Relaxed point defects in YZrN2 (R-3m)

Each is one defect in a periodic cell, named by the atoms that it adds and removes. Nearby atoms may have rearranged, and its site needn't be the most stable one. Unless it was free, the lattice is the bulk crystal's, which may come from another functional.

O in place of one N atom (N35OY18Zr18), relaxed in PBEsol:
72
Lattice="9.9266 0 0 -4.9633 -8.5967 0 13.2355 7.6415 -10.8766" pbc="T T T"
O 8.276 -0.953 -10.875
N 14.912 -0.953 -10.875
N 16.557 1.896 -10.875
N 11.594 4.794 -10.875
N 14.884 4.794 -10.875
N 18.202 4.778 -10.874
Y 13.24 -1.908 -9.468
Y 11.585 0.957 -9.467
Y 14.893 0.958 -9.467
Y 9.931 3.824 -9.468
Y 13.239 3.822 -9.467
Y 16.548 3.823 -9.468
Y 6.604 -1.918 -9.442
Y 9.949 -1.919 -9.443
Y 8.276 0.979 -9.442
N 4.973 -2.86 -7.996
N 8.277 -2.858 -7.991
N 11.577 -2.86 -7.994
N 6.626 0 -7.991
N 9.925 -0.001 -7.995
N 13.239 0.004 -7.982
N 8.275 2.859 -7.994
N 11.586 2.867 -7.982
N 14.893 2.867 -7.98
Zr 3.315 -3.817 -6.734
Zr 6.624 -3.821 -6.724
Zr 9.928 -3.82 -6.725
Zr 8.279 -0.952 -6.724
Zr 4.966 -0.95 -6.724
Zr 11.584 -0.949 -6.726
Zr 6.619 1.911 -6.725
Zr 9.933 1.91 -6.726
Zr 13.24 1.913 -6.727
N 1.658 -4.774 -5.437
N 4.965 -4.771 -5.438
N 3.315 -1.911 -5.438
N 6.618 -1.91 -5.437
N 9.931 -1.91 -5.437
N 4.965 0.96 -5.436
N 8.275 0.959 -5.437
N 11.587 0.958 -5.437
N 13.241 3.82 -5.436
Zr 13.239 -0.002 -4.15
Zr 11.581 2.87 -4.15
Zr 4.965 -2.865 -4.147
Zr 8.272 -2.862 -4.148
Zr 11.586 -2.862 -4.15
Zr 6.621 -0.002 -4.148
Zr 9.927 0 -4.149
Zr 8.278 2.868 -4.15
Zr 14.891 2.866 -4.14
N 3.313 -3.818 -2.894
N 6.62 -3.818 -2.892
N 9.93 -3.812 -2.88
N 4.967 -0.955 -2.892
N 8.281 -0.95 -2.879
N 11.58 -0.952 -2.882
N 6.628 1.909 -2.88
N 9.929 1.907 -2.882
N 13.233 1.909 -2.879
Y 1.657 -4.774 -1.407
Y 4.966 -4.774 -1.407
Y 8.275 -4.774 -1.406
Y 3.312 -1.909 -1.407
Y 6.621 -1.909 -1.408
Y 9.929 -1.929 -1.432
Y 4.966 0.957 -1.406
Y 8.257 0.967 -1.432
Y 11.602 0.967 -1.433
N -1.67 -8.595 0
N -3.315 -5.746 0
N 0.003 -5.729 0
